Relaxed structures from a DFT study of an O vacancy near the interface of SiO2 on the polar faces of 4H-SiC

They can include metastable forms and reference structures, such as a clean host or a free molecule. Learned potentials proposed many of the starting structures, and made any amorphous part.

A periodic cell (C91H8O62Si120, charge +2), relaxed in r2SCAN:
281
Lattice="11.0972 0 0 -0.4268 11.089 0 -0.8096 0.6209 25.9901" pbc="T T T"
C 4.046 4.634 0.498
C 4.925 1.633 0.646
C 3.16 7.63 0.618
C 7.953 1.046 0.73
C 0.955 5.297 0.713
C 6.149 6.864 0.696
C 8.265 9.036 0.691
C 10.841 0.119 0.755
C 1.875 2.387 0.759
C 10 3.05 0.779
C 7.02 3.891 0.776
C 9.181 6.066 0.794
C 0.177 8.295 0.798
C 5.295 9.82 0.777
C 2.308 10.567 0.753
Si 3.616 2.903 1.231
Si 2.746 5.864 1.166
Si 5.721 5.135 1.29
Si 7.838 7.338 1.347
Si 4.865 8.092 1.327
Si 1.89 8.83 1.339
Si 7.019 10.329 1.268
Si 1.447 0.666 1.376
Si 6.578 2.179 1.35
Si 0.588 3.578 1.386
Si 8.724 4.318 1.386
Si -0.234 6.604 1.439
Si 9.969 9.512 1.371
Si 4.021 11.049 1.36
Si 9.623 1.369 1.496
C 2.742 5.848 3.127
C 6.588 2.154 3.239
C 3.613 2.902 3.166
C 5.72 5.115 3.197
C 7.871 7.324 3.232
C 4.871 8.077 3.217
C 1.899 8.812 3.233
C 7.028 10.317 3.194
C 4.028 11.04 3.245
C 1.461 0.674 3.263
C 9.595 1.393 3.334
C 0.61 3.614 3.266
C 8.728 4.362 3.262
C -0.228 6.577 3.288
C 9.994 9.528 3.258
Si 5.299 3.394 3.849
Si 2.333 4.132 3.826
Si 4.44 6.349 3.829
Si 6.581 8.581 3.841
Si 6.16 0.436 3.87
Si 3.176 1.185 3.863
Si 0.202 1.901 3.929
Si 8.289 2.64 3.897
Si 10.435 4.851 3.897
Si 7.428 5.602 3.859
Si 1.492 7.084 3.858
Si 9.572 7.817 3.894
Si 3.599 9.316 3.873
Si 0.611 10.035 3.886
Si 8.717 10.759 3.905
C 2.34 4.132 5.744
C 4.45 6.351 5.737
C 6.586 8.574 5.744
C 6.165 0.424 5.767
C 3.18 1.179 5.771
C 0.196 1.903 5.807
C 8.292 2.639 5.781
C 5.309 3.387 5.754
C 10.438 4.857 5.778
C 7.438 5.605 5.754
C 1.49 7.082 5.756
C 9.58 7.816 5.778
C 3.604 9.312 5.77
C 0.617 10.037 5.785
C 8.719 10.762 5.79
Si 1.48 0.674 6.421
Si 9.575 1.403 6.405
Si 6.583 2.143 6.398
Si 3.611 2.897 6.403
Si 0.636 3.635 6.395
Si 8.723 4.368 6.387
Si 5.728 5.117 6.376
Si 2.76 5.85 6.395
Si -0.219 6.586 6.384
Si 7.862 7.335 6.378
Si 4.882 8.075 6.388
Si 1.905 8.807 6.406
Si 10.008 9.54 6.416
Si 7.012 10.285 6.415
Si 4.035 11.033 6.41
C 1.478 0.681 8.313
C 9.571 1.403 8.281
C 6.577 2.137 8.285
C 3.613 2.896 8.306
C 0.641 3.64 8.276
C 8.725 4.369 8.267
C 5.724 5.123 8.262
C 2.757 5.855 8.293
C -0.215 6.595 8.261
C 7.859 7.348 8.256
C 4.885 8.08 8.286
C 1.906 8.813 8.299
C 10.006 9.549 8.302
C 7.009 10.294 8.31
C 4.034 11.034 8.311
Si 9.161 6.126 8.849
Si 10.037 3.118 8.878
Si 6.989 3.864 8.87
Si 4.034 4.618 8.942
Si 1.053 5.357 8.931
Si 6.163 6.843 8.913
Si 3.189 7.577 8.941
Si 0.198 8.313 8.925
Si 8.293 9.061 8.937
Si -0.663 11.278 8.937
Si 7.871 0.928 8.955
Si 4.884 1.66 8.978
Si 1.911 2.411 8.951
Si 5.309 9.798 8.959
Si 2.337 10.536 8.952
C 10.049 3.108 10.741
C 6.978 3.856 10.723
C 9.158 6.135 10.695
C 4.036 4.625 10.846
C 1.05 5.358 10.836
C 6.163 6.846 10.807
C 3.192 7.584 10.844
C 0.192 8.313 10.811
C 8.286 9.068 10.835
C 2.338 10.544 10.845
C -0.669 11.293 10.825
C 7.874 0.938 10.871
C 4.882 1.665 10.914
C 1.907 2.426 10.854
C 5.308 9.804 10.868
Si 8.719 4.376 11.138
Si 1.47 0.696 11.448
Si 5.765 5.113 11.425
Si -0.262 6.579 11.424
Si 7.875 7.32 11.422
Si 10.007 9.564 11.432
Si 9.581 1.445 11.503
Si 6.601 2.175 11.529
Si 3.598 2.922 11.543
Si 0.599 3.642 11.491
Si 2.758 5.862 11.484
Si 4.897 8.081 11.503
Si 1.894 8.82 11.455
Si 7.006 10.307 11.518
Si 4.033 11.022 11.562
C 8.744 4.343 12.861
C 1.478 0.695 13.297
C 5.819 5.1 13.298
C -0.282 6.546 13.314
C 7.907 7.281 13.308
C 1.879 8.811 13.321
C 10.02 9.574 13.293
C 0.566 3.641 13.431
C 2.781 5.873 13.381
C 4.922 8.074 13.434
C 7.014 10.301 13.415
C 9.584 1.466 13.471
C 6.622 2.194 13.477
C 3.585 2.939 13.495
C 4.033 11.001 13.508
Si 7.638 5.458 13.841
Si 8.356 2.904 13.95
Si 10.197 4.815 13.89
Si 1.416 7.089 13.927
Si 9.602 7.829 13.876
Si 0.617 10.064 13.925
Si 3.154 1.171 14.017
Si 0.223 1.893 14.036
Si 5.344 3.447 14.018
Si 4.546 6.323 13.951
Si 6.669 8.535 14.015
Si 8.733 10.79 13.985
Si 2.243 4.212 14.077
Si 3.549 9.229 14.085
Si 6.174 0.463 14.223
C 8.727 4.445 15.187
H 1.24 7.159 15.369
O 9.568 7.95 15.501
O 2.939 1.059 15.64
O 5.502 3.679 15.639
O 4.771 6.208 15.571
O 7.024 8.536 15.635
O 0.668 10.232 15.564
O 8.751 10.522 15.608
O 0.424 1.68 15.686
O 1.977 4.478 15.681
O 3.315 8.942 15.687
Si 8.52 9.005 16.173
Si 1.517 0.563 16.271
H 8.708 4.494 16.272
Si 5.17 4.978 16.56
Si 6.199 0.69 16.816
O 7.475 1.664 17.119
H 10.408 1.76 17.122
Si 2.364 5.132 17.127
O 2.359 6.745 17.099
Si 3.037 8.22 17.14
O 3.863 4.622 17.432
O 5.982 10.313 17.532
O 4.917 1.416 17.553
O 6.266 5.375 17.663
O 8.823 8.957 17.728
O 4.497 8.086 17.799
O 9.987 1.49 17.95
O 1.204 11.512 17.863
O 2.059 9.104 18.067
Si 8.537 2.083 18.288
O 1.475 4.547 18.338
O 8.628 3.714 18.407
Si 5.579 9.052 18.498
O 8.931 6.428 18.626
Si 8.402 7.938 18.914
O 6.792 8.08 18.943
Si 4.609 2.175 18.969
Si 1.459 10.315 18.959
O 3.056 2.597 19.164
O 5.576 3.423 19.226
Si 5.908 5.002 19.246
Si 8.704 5.006 19.394
Si 1.923 3.64 19.627
O 8.077 1.399 19.688
O 0.047 9.996 19.657
H 4.838 5.821 19.806
O 4.926 9.619 19.847
O 4.996 1.15 20.145
O 7.261 5.175 20.12
O 0.601 2.881 20.181
O 2.516 10.645 20.157
O 9.06 8.484 20.273
O 9.858 4.769 20.491
Si 4.089 10.773 20.576
Si 10.058 9.643 20.798
O 2.446 4.595 20.864
Si 8.622 1.128 21.187
Si -0.493 3.519 21.208
O 9.167 10.918 21.247
O 9.518 2.412 21.634
O 1.056 6.667 21.739
Si 1.636 5.199 22.14
O -0.247 9.011 22.071
O 4.528 10.678 22.136
O 7.329 0.947 22.171
O 0.38 4.178 22.436
Si 0.202 7.62 22.729
Si 5.61 11.512 23.015
O 9.97 6.778 23.186
O 2.499 5.448 23.499
O 5.198 1.529 23.823
O 1.148 7.905 24.028
O 8.804 4.468 24.107
O 4.157 3.698 24.241
O 9.739 2.036 24.301
O 5.057 5.998 24.305
O 3.937 8.205 24.267
O 6.687 8.227 24.293
O 2.378 10.128 24.331
O 8.704 10.374 24.332
O 6.149 10.631 24.255
O -0.01 11.249 24.328
O 2.605 1.607 24.375
Si 9.582 5.875 24.449
Si 3.665 5.165 24.584
Si 4.076 2.196 24.738
Si 2.433 8.568 24.744
Si 5.311 7.516 24.809
Si 7.305 9.673 24.812
Si 1.49 11.332 24.892
Si 9.62 11.632 24.868
Si 8.779 3.122 25.034
O 7.425 2.139 25.332
O -0.109 5.683 25.293
O 8.567 6.779 25.36
H 0.983 3.021 25.654
H 6.238 4.495 25.671
H -0.651 8.866 25.693
H 4.459 10.454 25.673

A periodic cell (C91H8O62Si120, charge +2), relaxed in r2SCAN:
281
Lattice="11.0972 0 0 -0.4268 11.089 0 -0.8096 0.6209 25.9901" pbc="T T T"
C 4.053 4.624 0.493
C 4.929 1.625 0.634
C 3.163 7.621 0.615
C 10.843 0.112 0.732
C 7.953 1.034 0.724
C 1.882 2.377 0.747
C 0.961 5.297 0.711
C 6.152 6.854 0.684
C 8.274 9.018 0.685
C 2.31 10.555 0.745
C 10.009 3.043 0.758
C 7.028 3.883 0.765
C 9.173 6.059 0.814
C 0.179 8.283 0.791
C 5.301 9.807 0.767
Si 3.622 2.889 1.224
Si 2.747 5.846 1.154
Si 6.591 2.169 1.337
Si 5.733 5.121 1.28
Si 7.847 7.313 1.344
Si 4.873 8.076 1.319
Si 1.891 8.812 1.333
Si 7.031 10.313 1.256
Si 4.03 11.034 1.347
Si 1.453 0.657 1.364
Si 0.601 3.573 1.365
Si 8.732 4.308 1.38
Si -0.231 6.58 1.425
Si 9.981 9.496 1.358
Si 9.628 1.36 1.476
C 2.751 5.835 3.115
C 1.468 0.661 3.248
C 6.596 2.143 3.228
C 3.622 2.889 3.155
C 0.619 3.602 3.249
C 5.73 5.103 3.185
C 7.875 7.312 3.228
C 4.88 8.063 3.207
C 1.907 8.798 3.224
C 10.002 9.516 3.245
C 7.036 10.303 3.181
C 4.036 11.027 3.231
C 9.604 1.381 3.316
C 8.738 4.346 3.255
C -0.221 6.565 3.281
Si 6.174 0.42 3.848
Si 3.187 1.17 3.843
Si 5.312 3.379 3.831
Si 2.342 4.118 3.808
Si 7.441 5.585 3.843
Si 4.451 6.332 3.811
Si 1.499 7.064 3.84
Si 6.594 8.563 3.826
Si 0.213 1.888 3.907
Si 8.301 2.624 3.879
Si 10.448 4.836 3.881
Si 9.584 7.798 3.876
Si 3.609 9.298 3.853
Si 0.622 10.019 3.868
Si 8.73 10.744 3.884
C 6.179 0.408 5.75
C 5.322 3.372 5.74
C 2.351 4.117 5.728
C 7.451 5.587 5.743
C 4.463 6.333 5.725
C 1.502 7.065 5.744
C 6.599 8.556 5.733
C 3.193 1.164 5.755
C 0.21 1.889 5.789
C 8.307 2.623 5.767
C 10.452 4.841 5.767
C 9.594 7.8 5.766
C 3.617 9.294 5.756
C 0.631 10.021 5.77
C 8.734 10.747 5.773
Si 1.492 0.66 6.394
Si 9.591 1.387 6.377
Si 6.596 2.13 6.366
Si 3.622 2.885 6.375
Si 0.65 3.621 6.373
Si 8.738 4.353 6.366
Si 5.74 5.102 6.353
Si 2.772 5.835 6.374
Si -0.206 6.57 6.365
Si 7.875 7.318 6.355
Si 4.894 8.057 6.362
Si 1.917 8.789 6.381
Si 10.021 9.523 6.39
Si 7.026 10.268 6.384
Si 4.046 11.017 6.378
C 5.743 5.103 8.25
C 7.878 7.323 8.243
C 1.496 0.662 8.297
C 9.596 1.384 8.26
C 6.598 2.12 8.264
C 3.629 2.879 8.288
C 0.661 3.621 8.262
C 8.747 4.35 8.255
C 2.775 5.833 8.284
C -0.197 6.574 8.252
C 4.903 8.053 8.27
C 1.924 8.79 8.285
C 10.029 9.528 8.286
C 7.032 10.271 8.29
C 4.051 11.012 8.29
Si 10.057 3.1 8.849
Si 7.011 3.853 8.835
Si 9.181 6.106 8.83
Si 7.895 0.911 8.901
Si 4.899 1.646 8.924
Si 1.926 2.394 8.922
Si 4.05 4.602 8.917
Si 1.07 5.34 8.911
Si 6.182 6.822 8.89
Si 3.205 7.556 8.915
Si 0.216 8.292 8.902
Si 8.318 9.034 8.895
Si 5.325 9.772 8.909
Si 2.348 10.515 8.911
Si -0.645 11.258 8.907
C 10.073 3.088 10.72
C 7.009 3.847 10.704
C 9.185 6.111 10.69
C 7.904 0.914 10.833
C 1.93 2.401 10.841
C 4.06 4.601 10.839
C 1.074 5.337 10.834
C 6.189 6.818 10.802
C 3.215 7.558 10.833
C 0.218 8.288 10.804
C 8.327 9.03 10.807
C 5.333 9.77 10.837
C 2.349 10.516 10.823
C -0.641 11.266 10.813
C 4.903 1.644 10.879
Si 8.761 4.348 11.117
Si 1.496 0.673 11.424
Si 6.632 2.162 11.415
Si 5.788 5.084 11.409
Si -0.234 6.555 11.409
Si 7.905 7.284 11.401
Si 1.92 8.785 11.43
Si 10.045 9.534 11.408
Si 7.056 10.26 11.399
Si 4.045 10.989 11.447
Si 9.62 1.421 11.454
Si 3.618 2.899 11.506
Si 0.627 3.616 11.461
Si 2.786 5.836 11.468
Si 4.921 8.039 11.473
C 8.764 4.329 12.847
C 1.514 0.67 13.294
C 5.841 5.061 13.304
C -0.261 6.531 13.325
C 7.926 7.26 13.31
C 1.909 8.789 13.313
C 10.047 9.551 13.289
C 7.069 10.253 13.339
C 9.618 1.448 13.449
C 6.654 2.171 13.442
C 0.589 3.618 13.425
C 2.81 5.852 13.386
C 4.943 8.034 13.434
C 3.607 2.915 13.484
C 4.057 10.971 13.471
Si 6.222 0.41 13.674
Si 7.661 5.426 13.823
Si 8.409 2.875 13.911
Si 10.227 4.791 13.868
Si 1.446 7.064 13.923
Si 9.621 7.809 13.879
Si 0.652 10.035 13.907
Si 8.783 10.78 13.947
Si 3.187 1.159 13.996
Si 0.261 1.871 14.012
Si 5.355 3.408 14.004
Si 4.579 6.274 13.969
Si 6.679 8.492 13.983
Si 2.263 4.194 14.059
Si 3.582 9.179 14.06
C 8.753 4.402 15.174
H 1.286 7.152 15.371
O 9.544 7.957 15.514
O 3.016 1.02 15.637
O 5.51 3.578 15.643
O 4.826 6.122 15.608
O 6.991 8.587 15.617
O 0.712 10.203 15.557
O 8.746 10.537 15.581
O 0.47 1.649 15.688
O 1.992 4.483 15.673
O 3.36 8.942 15.681
Si 8.494 9.025 16.149
Si 1.58 0.529 16.245
H 8.735 4.466 16.259
Si 5.166 4.855 16.583
H -0.514 1.768 17.09
Si 2.388 5.128 17.113
O 2.515 6.74 17.12
Si 3.07 8.26 17.137
O 7.564 1.827 17.165
O 3.845 4.512 17.45
O 8.73 9.004 17.726
O 6.22 5.172 17.769
O 6.244 10.447 17.804
O 1.247 11.496 17.849
O 4.513 8.318 17.868
O 10.138 1.663 17.958
O 2.014 9.068 18.056
Si 6.663 0.915 18.157
Si 8.724 2.3 18.218
O 5.207 1.537 18.333
O 1.431 4.622 18.315
O 8.683 3.841 18.576
O 8.871 6.51 18.649
Si 5.597 9.175 18.657
Si 8.356 8.018 18.944
Si 1.439 10.29 18.945
O 6.745 8.142 19.102
O 2.881 2.628 19.259
Si 5.79 5.154 19.376
O 7.892 1.338 19.467
Si 4.438 2.364 19.537
Si 8.636 5.173 19.527
Si 1.767 3.737 19.644
O 0.004 10.021 19.622
H 4.806 6.175 19.714
O 5.267 3.691 19.827
O 4.97 9.969 19.898
O 0.397 3.026 20.138
O 7.179 5.325 20.195
O 2.457 10.567 20.195
O 9.038 8.533 20.293
O 9.744 4.953 20.662
O 4.593 1.341 20.765
Si 10.051 9.676 20.798
Si 3.939 10.822 20.803
O 2.324 4.637 20.888
Si 8.493 1.108 21.137
O 9.12 10.988 21.117
Si -0.638 3.618 21.247
O 9.282 2.489 21.415
O 0.972 6.675 21.777
O 7.179 0.862 22.022
O -0.273 9.061 22.073
Si 1.548 5.215 22.205
O 4.463 10.499 22.294
O 0.291 4.162 22.476
Si 0.147 7.658 22.772
Si 5.547 11.455 23.064
O 9.91 6.833 23.212
O 2.451 5.435 23.525
O 5.172 1.526 23.796
O 1.123 7.937 24.033
O 8.818 4.456 24.071
O 9.698 2.01 24.23
O 4.134 3.695 24.208
O 5.031 5.998 24.276
O 3.918 8.195 24.256
O 6.65 8.251 24.254
O 2.368 10.126 24.319
O 8.724 10.346 24.303
O 6.214 10.679 24.28
O -0.01 11.264 24.302
O 2.6 1.599 24.358
Si 9.554 5.882 24.469
Si 3.652 5.157 24.598
Si 4.061 2.202 24.742
Si 5.298 7.511 24.806
Si 2.427 8.572 24.76
Si 7.328 9.651 24.824
Si 1.484 11.33 24.895
Si 9.617 11.626 24.856
Si 8.777 3.115 25.02
O 7.422 2.141 25.312
O -0.121 5.678 25.267
O 8.501 6.75 25.352
H 0.995 3.01 25.641
H 6.249 4.491 25.66
H -0.646 8.856 25.685
H 4.456 10.437 25.665

A periodic cell (C91H8O62Si120, charge +1, net moment 1 μB), relaxed in r2SCAN:
281
Lattice="11.0972 0 0 -0.4268 11.089 0 -0.8096 0.6209 25.9901" pbc="T T T"
C 4.057 4.626 0.507
C 3.172 7.615 0.626
C 7.96 1.028 0.731
C 4.92 1.633 0.659
C 0.973 5.291 0.727
C 6.154 6.851 0.697
C 8.262 9.024 0.674
C 10.848 0.1 0.76
C 1.884 2.372 0.757
C 10.013 3.043 0.784
C 7.032 3.878 0.77
C 9.181 6.057 0.81
C 0.178 8.278 0.794
C 5.304 9.81 0.772
C 2.317 10.546 0.751
Si 3.617 2.892 1.244
Si 2.752 5.844 1.174
Si 6.595 2.165 1.343
Si 5.737 5.118 1.294
Si 7.85 7.314 1.34
Si 4.877 8.077 1.33
Si 1.892 8.806 1.339
Si 7.03 10.312 1.272
Si 1.458 0.649 1.375
Si 0.605 3.569 1.384
Si 8.735 4.308 1.388
Si -0.228 6.575 1.432
Si 9.976 9.488 1.365
Si 4.03 11.032 1.36
Si 9.631 1.354 1.494
C 2.75 5.832 3.125
C 6.594 2.139 3.229
C 3.617 2.889 3.166
C 5.727 5.1 3.192
C 7.874 7.31 3.224
C 4.877 8.062 3.213
C 1.903 8.793 3.227
C 9.995 9.508 3.249
C 7.032 10.3 3.188
C 4.033 11.024 3.237
C 1.468 0.656 3.255
C 9.601 1.377 3.327
C 0.618 3.598 3.261
C 8.734 4.345 3.259
C -0.223 6.56 3.284
Si 5.309 3.375 3.84
Si 2.339 4.115 3.823
Si 7.437 5.584 3.849
Si 4.448 6.33 3.821
Si 1.495 7.061 3.849
Si 6.59 8.559 3.833
Si 6.169 0.417 3.857
Si 3.183 1.166 3.855
Si 0.21 1.883 3.917
Si 8.297 2.621 3.887
Si 10.444 4.832 3.889
Si 9.58 7.792 3.882
Si 3.604 9.295 3.862
Si 0.616 10.014 3.873
Si 8.725 10.739 3.894
C 5.313 3.368 5.742
C 2.342 4.114 5.734
C 7.441 5.584 5.742
C 4.453 6.331 5.726
C 1.492 7.061 5.746
C 6.589 8.553 5.733
C 6.169 0.405 5.751
C 3.183 1.16 5.758
C 0.201 1.884 5.792
C 8.296 2.619 5.768
C 10.442 4.837 5.768
C 9.583 7.795 5.766
C 3.606 9.291 5.758
C 0.62 10.017 5.77
C 8.723 10.742 5.775
Si 1.481 0.655 6.401
Si 9.578 1.383 6.383
Si 6.585 2.126 6.377
Si 3.613 2.88 6.385
Si 0.639 3.616 6.38
Si 8.726 4.349 6.37
Si 5.729 5.099 6.359
Si 2.762 5.832 6.381
Si -0.218 6.566 6.369
Si 7.864 7.315 6.36
Si 4.884 8.055 6.369
Si 1.906 8.786 6.387
Si 10.01 9.519 6.395
Si 7.014 10.265 6.393
Si 4.036 11.014 6.388
C 5.726 5.101 8.246
C -0.214 6.571 8.248
C 7.861 7.32 8.238
C 1.48 0.658 8.293
C 9.576 1.38 8.258
C 6.58 2.116 8.263
C 3.614 2.874 8.288
C 0.644 3.616 8.259
C 8.729 4.347 8.25
C 2.76 5.831 8.282
C 4.886 8.053 8.268
C 1.908 8.786 8.281
C 10.012 9.523 8.281
C 7.014 10.268 8.288
C 4.035 11.009 8.289
Si 10.038 3.096 8.849
Si 6.992 3.848 8.84
Si 9.161 6.103 8.829
Si 7.873 0.906 8.914
Si 4.883 1.639 8.941
Si 1.91 2.389 8.923
Si 4.034 4.597 8.918
Si 1.052 5.336 8.909
Si 6.164 6.82 8.89
Si 3.189 7.554 8.918
Si 0.199 8.29 8.901
Si 8.297 9.033 8.9
Si 5.308 9.772 8.923
Si 2.333 10.511 8.918
Si -0.664 11.254 8.905
C 10.048 3.085 10.713
C 6.983 3.839 10.696
C 9.161 6.108 10.681
C 7.876 0.91 10.828
C 1.908 2.397 10.833
C 4.038 4.597 10.831
C 1.05 5.332 10.822
C 6.165 6.819 10.794
C 3.193 7.555 10.829
C 0.196 8.284 10.796
C 8.298 9.03 10.796
C 5.309 9.77 10.835
C 2.33 10.512 10.813
C -0.668 11.262 10.8
C 4.881 1.636 10.88
Si 8.731 4.344 11.109
Si 1.472 0.662 11.409
Si 9.585 1.414 11.446
Si 5.769 5.083 11.398
Si -0.259 6.55 11.4
Si 7.881 7.288 11.394
Si 1.898 8.787 11.425
Si 10.014 9.53 11.395
Si 7.023 10.264 11.434
Si 6.606 2.151 11.455
Si 3.601 2.888 11.501
Si 0.602 3.611 11.451
Si 2.762 5.831 11.456
Si 4.9 8.046 11.471
Si 4.027 10.984 11.493
C 8.737 4.33 12.836
C 1.474 0.663 13.27
C 5.811 5.073 13.289
C -0.288 6.522 13.308
C 7.9 7.258 13.3
C 1.879 8.781 13.309
C 10.017 9.544 13.268
C 7.038 10.25 13.321
C 9.58 1.442 13.424
C 6.625 2.175 13.402
C 0.562 3.615 13.407
C 2.777 5.843 13.368
C 4.916 8.039 13.428
C 4.018 10.961 13.444
C 3.584 2.906 13.472
Si 7.636 5.427 13.812
Si 8.36 2.869 13.888
Si 10.196 4.782 13.858
Si 4.541 6.283 13.936
Si 1.416 7.057 13.902
Si 9.595 7.804 13.857
Si 0.613 10.029 13.885
Si 8.735 10.768 13.923
Si 6.198 0.407 13.971
Si 3.157 1.135 13.968
Si 0.217 1.865 13.975
Si 5.348 3.404 13.972
Si 2.244 4.174 14.035
Si 6.662 8.511 13.973
Si 3.552 9.193 14.054
C 8.726 4.391 15.163
H 1.255 7.129 15.35
O 9.534 7.946 15.494
O 0.651 10.196 15.539
O 2.933 1.011 15.599
O 0.402 1.659 15.645
O 5.521 3.63 15.607
O 4.724 6.141 15.587
O 6.98 8.572 15.618
O 8.733 10.53 15.561
O 1.989 4.438 15.665
O 3.326 8.9 15.686
Si 8.488 9.021 16.124
Si 1.496 0.541 16.198
H 8.713 4.436 16.249
Si 5.154 4.894 16.533
H 10.33 1.792 16.974
Si 2.361 5.082 17.1
O 2.369 6.697 17.133
Si 3.018 8.187 17.119
O 3.849 4.504 17.446
O 4.718 1.748 17.48
O 7.281 1.705 17.585
O 6.224 5.265 17.689
O 8.752 9.002 17.699
O 1.609 0.431 17.806
O 9.937 1.548 17.828
O 5.755 10.342 17.77
Si 5.997 0.831 17.923
O 4.457 8.03 17.854
O 2.07 9.099 18.076
O 1.465 4.511 18.323
Si 8.608 2.165 18.437
O 8.693 3.784 18.561
Si 5.5 8.945 18.631
O 8.944 6.51 18.732
Si 4.408 2.415 18.943
Si 8.41 8.03 18.934
Si 1.477 10.357 18.907
O 6.785 8.064 18.993
Si 5.843 5.098 19.288
O 2.903 2.545 19.406
O 5.368 3.546 19.507
Si 8.68 5.106 19.514
O 5.278 0.994 19.588
Si 1.801 3.716 19.698
O 0.124 10.069 19.724
O 8.274 1.435 19.839
H 4.811 6.015 19.756
O 4.888 9.464 20.036
O 2.61 10.813 20.019
O 0.453 3.022 20.236
O 7.197 5.247 20.154
O 9.036 8.682 20.259
Si 4.149 10.805 20.492
O 9.77 4.917 20.68
O 2.404 4.677 20.872
Si -0.984 9.731 20.86
Si 8.739 1.21 21.365
Si -0.541 3.671 21.359
O 9.316 11.032 21.402
O 1.054 6.735 21.747
O 9.518 2.548 21.811
O 4.52 11.095 22.007
O -0.241 9.027 22.102
O 7.388 1.045 22.248
Si 1.66 5.297 22.191
O 0.417 4.275 22.527
Si 0.19 7.641 22.781
Si 6.076 0.551 23.069
O 9.967 6.785 23.203
O 2.555 5.563 23.5
O 5.263 1.604 23.938
O 8.849 4.445 24.093
O 1.14 7.911 24.063
O 4.038 3.691 24.203
O 6.108 10.563 24.154
O 9.807 2.033 24.324
O 5.088 5.964 24.317
O 3.942 8.161 24.259
O 6.687 8.211 24.281
O 2.401 10.1 24.319
O 8.671 10.406 24.314
O -0.004 11.198 24.333
O 2.627 1.552 24.355
Si 9.597 5.864 24.478
Si 3.674 5.177 24.619
Si 4.048 2.213 24.784
Si 5.325 7.49 24.825
Si 2.451 8.547 24.772
Si 7.29 9.664 24.804
Si 1.499 11.293 24.901
Si 9.636 11.617 24.892
Si 8.822 3.111 25.05
O 7.487 2.098 25.318
O -0.084 5.656 25.284
O 8.551 6.747 25.352
H 0.995 3.007 25.652
H 6.259 4.49 25.666
H -0.647 8.848 25.689
H 4.463 10.442 25.669
